Relaxed surfaces of NaUO3 (Pnma)

Miller indices refer to the conventional cell with roughly a = 5.9 Å, b = 8.3 Å, c = 5.8 Å. A slab's termination, or an adsorbate's site, needn't be the most stable one. Unless it was free, the lattice is the bulk crystal's, which may come from another functional.

A (121) slab (16 Na, 48 O and 16 U atoms), relaxed in r2SCAN:
80
Lattice="8.2524 0 0 -0.2102 11.6843 0 0 0 26.7326" pbc="T T F"
O 7.576 10.163 7.977
O 3.825 1.756 8.11
O 4.238 7.624 8.084
O 7.946 4.077 8.168
O 2.054 5.687 8.393
Na 2.048 3.147 8.809
O 1.975 11.076 8.911
U 4.207 0.127 9.027
Na 6.058 2.957 8.958
U 0.014 5.773 9.001
U 4.072 5.981 9.031
Na 2.255 8.747 9.033
U -0.123 11.652 8.989
O 6.294 0.665 9.123
Na 6.172 8.682 9.058
O 6.182 5.989 9.478
O 0.29 7.647 9.928
O 3.878 4.167 10.064
O 4.435 10.036 10.077
O 0.667 1.629 10.152
O 3.517 7.153 10.778
O 7.846 10.538 10.85
O 0.441 4.736 10.864
O 3.958 1.121 10.958
O 6.299 2.943 11.335
Na 6.236 0.157 11.745
Na 2.005 0.09 11.842
O 6.184 8.201 11.823
U 0.111 2.932 11.894
U 4.238 2.975 11.922
Na 6.428 5.788 11.948
U 0.003 8.765 11.872
U 4.128 8.821 11.914
O 2.064 9.383 11.979
Na 2.221 5.733 12.112
O 2.17 2.989 12.486
O 8.029 1.155 13
O 4.489 4.813 12.96
O 0.408 7.022 12.996
O 4.679 10.464 13.137
O 7.804 4.202 13.596
O 4.665 1.827 13.733
O 3.823 7.644 13.737
O 7.994 9.854 13.773
O 2.061 11.677 14.246
Na 2.011 8.933 14.621
U 0.204 0.007 14.811
U 4.33 0.05 14.838
O 2.168 5.283 14.754
U 0.103 5.845 14.818
Na 6.056 8.878 14.785
Na 2.437 2.892 14.891
U 4.228 5.901 14.86
O 6.3 6.465 14.909
Na 6.458 2.825 14.988
O 6.395 0.039 15.398
O 0.484 1.861 15.774
O 4.638 4.128 15.883
O 3.791 9.93 15.869
O 0.714 7.513 15.955
O 3.775 1.353 16.581
O 8.049 4.63 16.656
O 0.353 10.5 16.668
O 3.941 7.019 16.804
O 6.302 8.677 17.255
O 6.4 2.317 17.61
U 0.234 2.855 17.706
U 4.355 3.014 17.744
Na 1.977 5.919 17.7
Na 6.312 5.984 17.675
U 0.159 8.685 17.702
U 4.217 8.893 17.732
Na 6.636 0.025 17.774
O 2.256 3.59 17.822
Na 2.184 11.519 17.924
O 2.178 8.98 18.339
O 0.616 1.226 18.623
O -0.007 7.042 18.649
O 4.538 10.589 18.565
O 4.908 4.503 18.756

A (101) slab (12 Na, 36 O and 12 U atoms, net moment 0.3 μB), relaxed in r2SCAN with the first 20 atoms held:
60
Lattice="8.2524 0 0 0 8.2743 0 0 0 26.4645" pbc="T T F"
O 4.69 2.069 11.835
O 6.505 4.567 11.958
O 6.505 7.845 11.958
O 0.865 6.206 12.129
U 0.315 0 12.392
U 4.441 0 12.392
U 0.315 4.137 12.392
U 4.441 4.137 12.392
O 8.017 2.069 12.654
O 2.378 0.43 12.825
O 2.378 3.708 12.825
O 4.193 6.206 12.948
Na 2.252 6.206 14.335
Na 6.434 6.206 14.278
O 4.927 0.43 14.442
O 4.927 3.708 14.442
O 8.187 4.567 14.466
O 8.187 7.845 14.466
Na 2.61 2.069 14.573
Na 6.68 2.069 14.63
O 0.389 2.132 7.71
O 2.221 4.475 7.823
O 2.35 7.918 7.831
O 4.795 6.25 7.961
U 0.265 0.047 8.284
U 0.239 4.117 8.261
U 4.312 4.155 8.304
U 4.335 8.253 8.278
O 3.956 2.019 8.548
O 6.372 0.307 8.661
O 6.447 3.84 8.66
O 0.018 6.174 8.702
Na 2.204 6.213 10.174
Na 6.34 6.211 10.176
O 0.714 0.437 10.308
O 0.692 3.713 10.296
O 3.925 4.569 10.339
O 3.955 7.845 10.327
Na 6.595 2.074 10.397
Na 2.471 2.07 10.51
O 0.652 2.063 15.907
O 2.529 4.596 16.032
O 2.477 7.817 16.037
O 5.124 6.161 16.173
U 4.538 0.001 16.517
U 0.427 4.138 16.524
U 4.541 4.141 16.505
U 0.428 8.265 16.519
O 3.944 2.117 16.746
O 6.615 0.433 16.946
O 6.559 3.664 16.928
O 0.133 6.203 17.123
Na 2.47 6.239 18.316
Na 6.239 6.247 18.285
O 0.86 0.459 18.356
O 0.842 3.656 18.36
O 4.245 4.591 18.351
O 4.244 7.837 18.374
Na 7.288 2.058 18.516
Na 2.489 2.058 18.551

A (010) slab (8 Na, 24 O and 8 U atoms, net moment 2 μB), relaxed in r2SCAN with the first 14 atoms held:
40
Lattice="5.7606 0 0 0 5.9092 0 0 0 30.3296" pbc="T T F"
U 0 0 12.277
U 2.88 2.955 12.277
O 1.13 1.779 12.706
O 1.751 4.734 12.706
Na 2.84 0.211 14.345
O 3.452 2.744 14.345
Na 0.04 3.165 14.345
O 5.189 5.698 14.345
O 1.13 1.779 15.984
O 1.751 4.734 15.984
U 0 0 16.414
U 2.88 2.955 16.414
O 4.01 1.175 16.843
O 4.631 4.13 16.843
O 1.113 1.698 7.701
O 1.671 4.738 7.707
U 0.029 0.009 8.151
U 2.822 2.962 8.177
O 4.118 1.233 8.536
O 4.584 4.251 8.53
O 0.587 0.202 10.206
Na 5.682 2.753 10.177
O 2.273 3.163 10.218
Na 2.949 5.714 10.178
O 4.016 1.183 11.831
O 4.623 4.137 11.832
O 0.576 0.226 18.47
Na 5.715 2.718 18.489
O 2.3 3.177 18.502
Na 2.919 5.686 18.492
O 3.945 1.18 20.066
O 4.628 4.072 20.066
U 0.004 0.006 20.547
U 2.886 2.958 20.537
O 1.124 1.859 20.981
O 1.836 4.744 20.978
Na 3.016 0.318 22.4
O 3.439 2.707 22.366
Na 5.659 3.301 22.407
O 5.234 5.66 22.394

A (100) slab (8 Na, 24 O and 8 U atoms), relaxed in r2SCAN:
40
Lattice="5.7606 0 0 0 8.2743 0 0 0 26.6344" pbc="T T F"
O 1.177 4.343 7.978
O 1.177 8.068 7.978
O 3.45 6.205 8.614
Na 0.012 6.206 8.828
Na 0.166 2.068 8.858
U 2.817 4.177 8.922
U 2.817 8.234 8.922
O 2.443 2.068 9.13
O 4.605 0.35 9.959
O 4.605 3.787 9.96
O 1.762 4.549 10.786
O 1.763 7.861 10.786
Na 2.869 2.068 11.648
O 5.165 6.205 11.69
U 5.734 4.154 11.831
U 5.734 8.257 11.831
O 0.503 2.068 11.972
Na 2.824 6.205 12.121
O 3.987 0.397 12.973
O 3.987 3.739 12.974
O 1.107 4.535 13.661
O 1.107 7.877 13.661
Na 5.705 2.068 14.513
O 3.384 6.206 14.663
U 2.854 0.017 14.803
U 2.854 4.12 14.803
O 2.285 2.068 14.945
Na 5.749 6.206 14.986
O 4.643 0.412 15.848
O 4.643 3.724 15.848
O 1.725 4.487 16.675
O 1.725 7.924 16.675
O 5.324 6.205 17.504
U 5.697 0.04 17.713
U 5.697 4.097 17.713
Na 2.892 2.069 17.807
Na 3.047 6.205 17.776
O 0.57 2.068 18.02
O 4.057 0.205 18.657
O 4.057 3.931 18.657

A (001) slab (8 Na, 24 O and 8 U atoms), relaxed in r2SCAN:
40
Lattice="5.9092 0 0 0 8.2743 0 0 0 26.3199" pbc="T T F"
O 4.702 0.288 8.02
O 4.702 3.85 8.02
O 3.14 6.206 8.314
Na 5.689 6.206 8.723
Na 0.019 2.069 8.836
U 3.034 4.162 8.886
U 3.034 8.249 8.886
O 2.644 2.069 9.27
O 1.221 4.551 9.884
O 1.221 7.86 9.884
O 4.116 4.542 10.737
O 4.116 7.87 10.737
O 5.692 2.069 11.176
Na 3.17 2.068 11.731
U 0.029 4.139 11.718
Na 2.762 6.206 11.735
U 0.029 8.272 11.718
O 0.264 6.206 12.265
O 1.81 0.411 12.799
O 1.81 3.726 12.799
O 4.765 0.411 13.521
O 4.765 3.726 13.521
O 3.218 6.206 14.055
Na 0.216 2.069 14.589
U 2.984 4.139 14.602
Na 5.716 6.206 14.585
U 2.984 8.272 14.602
O 2.737 2.069 15.144
O 1.161 4.542 15.583
O 1.161 7.869 15.583
O 4.176 4.551 16.435
O 4.176 7.86 16.436
O 5.598 2.069 17.05
U 0.08 4.162 17.434
U 0.08 8.249 17.434
Na 2.973 2.068 17.483
Na 2.735 6.206 17.597
O 0.186 6.206 18.006
O 1.747 0.288 18.3
O 1.747 3.849 18.3

A (101) slab (12 Na, 36 O and 12 U atoms), relaxed in r2SCAN:
60
Lattice="8.2524 0 0 0 8.2743 0 0 0 28.1459" pbc="T T F"
Na 1.617 6.206 7.953
Na 6.668 6.206 7.971
O 8.139 4.599 8.072
O 8.139 7.813 8.072
O 4.909 6.206 9.427
O 2.476 4.589 9.478
O 2.476 7.823 9.478
O 0.501 2.069 9.556
U 0.252 0.029 9.915
U 0.252 4.109 9.915
U 4.361 4.158 10.003
U 4.361 8.254 10.003
O 3.916 2.07 10.246
O 6.287 0.312 10.468
O 6.288 3.825 10.468
O 0.065 6.206 10.473
Na 2.153 6.206 11.859
Na 6.416 6.206 11.912
O 0.702 0.399 11.999
O 0.702 3.738 11.999
O 3.935 4.625 12.028
O 3.935 7.787 12.027
Na 2.417 2.069 12.141
Na 6.617 2.069 12.099
O 4.672 2.069 13.489
O 6.497 4.558 13.643
O 6.497 7.853 13.643
O 0.849 6.206 13.825
U 0.315 0 14.073
U 4.441 0 14.073
U 0.315 4.137 14.073
U 4.441 4.137 14.073
O 8.034 2.069 14.321
O 2.386 0.421 14.503
O 2.385 3.716 14.503
O 4.211 6.206 14.657
Na 2.266 6.205 16.046
Na 6.466 6.206 16.005
O 4.948 0.488 16.118
O 4.948 3.649 16.118
O 8.181 4.536 16.147
O 8.181 7.875 16.147
Na 2.466 2.068 16.234
Na 6.73 2.068 16.287
O 0.566 2.068 17.673
O 2.595 4.449 17.678
O 2.595 7.962 17.678
O 4.967 6.205 17.9
U 4.522 0.02 18.143
U 4.522 4.116 18.143
U 0.378 4.165 18.231
U 0.378 8.245 18.231
O 0.13 6.205 18.59
O 6.407 0.451 18.668
O 3.973 2.068 18.719
O 6.407 3.685 18.668
O 0.744 0.461 20.074
O 0.744 3.675 20.074
Na 2.215 2.068 20.175
Na 7.265 2.068 20.193

A (111) slab (12 Na, 36 O and 12 U atoms, net moment 1.3 μB), relaxed in r2SCAN with the first 25 atoms held:
60
Lattice="8.2524 0 0 4.0211 9.2455 0 0 0 26.872" pbc="T T F"
U 4.336 3.725 11.2
U 8.463 3.725 11.2
O 7.977 8.727 11.402
O 8.711 5.824 11.624
O 6.399 3.916 11.779
Na 2.203 1.031 11.965
Na 6.273 1.006 12.016
O 3.786 5.459 12.357
O 10.526 8.005 12.849
O 3.956 2.415 12.864
U 4.336 7.427 13.045
U 8.463 7.427 13.045
O 8.948 3.194 13.227
O 6.399 6.849 13.241
O 0.865 0.15 13.733
Na 2.449 4.577 14.125
Na 6.631 4.603 14.074
O 6.505 1.693 14.312
O 8.214 9.03 14.466
O 8.948 6.128 14.689
U 4.441 1.884 14.891
U 8.568 1.884 14.891
O 3.956 6.886 15.093
O 4.69 3.984 15.316
O 2.378 2.075 15.47
O 7.954 1.312 7.991
Na 1.553 2.813 8.479
Na 6.378 2.985 8.562
O 7.776 7.535 8.726
O 2.25 0.671 9.151
U 8.321 9.202 9.346
U 0.17 0.051 9.365
O 8.06 4.169 9.352
O 10.418 8.566 9.499
O 4.706 4.792 9.628
O 4.889 1.813 9.927
Na 6.578 6.171 10.123
Na 10.675 6.394 10.416
O 2.274 3.519 10.618
O 8.198 1.581 10.844
O 4.677 7.958 10.917
Na 10.473 8.418 15.582
Na 6.27 8.425 15.716
O 7.996 3.635 16.1
O 8.187 0.539 16.473
O 6.608 6.175 16.464
U 8.559 5.594 16.69
U 4.442 5.617 16.774
O 2.249 4.993 16.901
O 4.883 1.386 16.972
O 9.105 7.546 17.328
Na 2.589 2.806 17.707
Na 6.57 2.756 17.858
O 2.587 0.032 18.173
O 4.875 4.379 18.152
O 4.239 7.468 18.153
U 0.379 0.153 18.541
U 8.639 9.227 18.515
O 8.849 2.02 18.819
O 6.495 0.408 19.179

A (201) slab (16 Na, 48 O and 16 U atoms), relaxed in r2SCAN with the first 34 atoms held:
80
Lattice="8.2743 0 0 0 12.9481 0 0 0 25.8399" pbc="T T F"
O 0.43 10.444 11.197
O 3.708 10.444 11.197
O 2.069 2.016 11.278
O 0.43 4.523 11.48
O 3.708 4.523 11.48
Na 6.206 8.964 11.521
U 0 2.429 11.727
U 4.137 2.429 11.727
Na 2.069 8.842 11.933
O 4.567 0.335 11.974
O 7.845 0.335 11.974
O 6.206 2.842 12.175
O 4.567 7.362 12.257
O 7.845 7.362 12.257
Na 6.206 5.123 12.872
O 6.206 10.861 12.968
U 0 11.466 13.041
U 4.137 11.466 13.041
O 2.069 12.071 13.115
Na 2.069 4.86 13.211
O 0.43 2.622 13.826
O 3.708 2.622 13.826
O 2.069 7.142 13.907
O 0.43 9.649 14.109
O 3.708 9.649 14.109
Na 6.206 1.141 14.15
U 0 7.555 14.356
U 4.137 7.555 14.356
Na 2.069 1.02 14.562
O 4.567 5.46 14.603
O 7.845 5.46 14.603
O 6.206 7.967 14.804
O 4.567 12.487 14.886
O 7.845 12.487 14.886
O 6.184 1.131 7.302
O 2.097 1.916 7.717
U 0.021 1.239 7.848
U 4.127 1.266 7.818
Na 2.095 7.222 8.158
O 1.988 9.802 8.514
O 0.401 5.477 8.709
O 3.744 5.452 8.715
O 3.818 12.399 8.826
O 0.338 12.363 8.856
Na 6.199 3.997 9.015
U 0.022 10.248 9.11
U 4.085 10.255 9.116
O 4.468 8.279 9.237
Na 2.069 3.902 9.266
O 7.891 8.31 9.276
O 6.249 10.67 9.411
O 4.58 2.301 9.549
O 7.833 2.306 9.548
O 6.209 5.762 10.386
U 0.001 6.361 10.396
U 4.139 6.362 10.39
Na 6.197 12.811 10.378
O 2.065 7.003 10.516
Na 2.077 12.669 10.654
O 6.198 2.986 15.516
U 4.139 3.632 15.672
U 8.27 3.628 15.675
O 2.07 4.231 15.728
Na 6.238 10.066 15.794
Na 1.999 9.778 16.091
O 0.445 7.693 16.211
O 3.697 7.683 16.211
Na 6.201 6.151 16.718
O 2.135 12.211 16.71
O 0.359 1.632 16.763
O 3.737 1.596 16.754
Na 2.063 6.214 16.952
U 4.174 12.663 16.996
U 8.234 12.656 16.991
O 7.927 10.838 17.22
O 4.552 10.873 17.237
O 4.595 4.454 17.346
O 7.813 4.471 17.338
O 6.128 0.302 17.551
Na 6.219 2.734 17.917

A (102) slab (16 Na, 48 O and 16 U atoms, net moment 1.4 μB), relaxed in r2SCAN with the first 35 atoms held:
80
Lattice="8.2743 0 0 0 13.1475 0 0 0 26.4393" pbc="T T F"
O 4.567 6.152 11.15
O 7.845 6.152 11.15
O 6.206 0.69 11.228
O 0.43 12.183 11.414
O 3.708 12.183 11.414
Na 6.206 7.876 11.522
U 0 1.13 11.65
U 4.137 1.13 11.65
Na 2.069 7.532 11.778
O 4.567 3.224 11.886
O 7.845 3.224 11.886
O 2.069 1.57 12.072
O 0.43 9.255 12.151
O 3.708 9.255 12.151
O 2.069 4.987 12.338
U 0 5.048 12.945
U 4.137 5.048 12.945
Na 6.206 11.829 12.888
Na 2.069 11.415 13.001
O 6.206 5.109 13.551
O 4.567 0.841 13.739
O 7.845 0.841 13.739
O 6.206 8.526 13.817
O 0.43 6.872 14.003
O 3.708 6.872 14.003
Na 6.206 2.564 14.111
U 0 8.966 14.239
U 4.137 8.966 14.239
Na 2.069 2.22 14.367
O 4.567 11.06 14.475
O 7.845 11.06 14.475
O 0.43 3.943 14.74
O 3.708 3.943 14.74
O 2.069 9.406 14.661
O 2.069 12.823 14.927
Na 6.194 9.716 8.015
O 6.298 5.984 8.639
O 4.622 11.295 8.735
O 7.785 11.28 8.728
O 0.416 4.611 8.861
O 3.8 4.582 8.878
U 0.004 6.406 9.066
U 4.15 6.403 9.07
Na 6.21 12.957 9.075
O 7.797 8.325 9.194
O 4.607 8.359 9.212
Na 2.073 12.821 9.33
O 1.991 6.877 9.435
O 0.386 1.356 9.788
O 3.757 1.355 9.789
Na 2.102 3.227 9.802
O 2.066 10.373 9.813
Na 6.155 3.896 10.172
U 0.017 10.341 10.341
U 4.123 10.339 10.34
O 6.21 10.314 10.964
Na 6.179 6.436 15.446
Na 2.072 6.047 15.514
U 4.145 12.903 15.567
U 8.267 12.905 15.565
O 6.208 12.913 16.078
O 4.568 8.733 16.409
O 7.845 8.75 16.412
O 6.275 3.376 16.467
O 0.485 1.702 16.706
O 3.654 1.666 16.708
Na 6.195 10.582 16.656
U 0.027 3.677 16.806
U 4.105 3.669 16.797
Na 2.062 10.33 16.817
O 4.429 5.827 17.095
O 7.938 5.808 17.052
O 0.443 11.912 17.19
O 3.703 11.887 17.182
O 1.998 4.122 17.27
Na 2.083 0.324 17.889
O 2.08 7.944 18.021
U 4.208 7.637 18.115
U 8.191 7.617 18.088
O 6.186 7.865 18.839
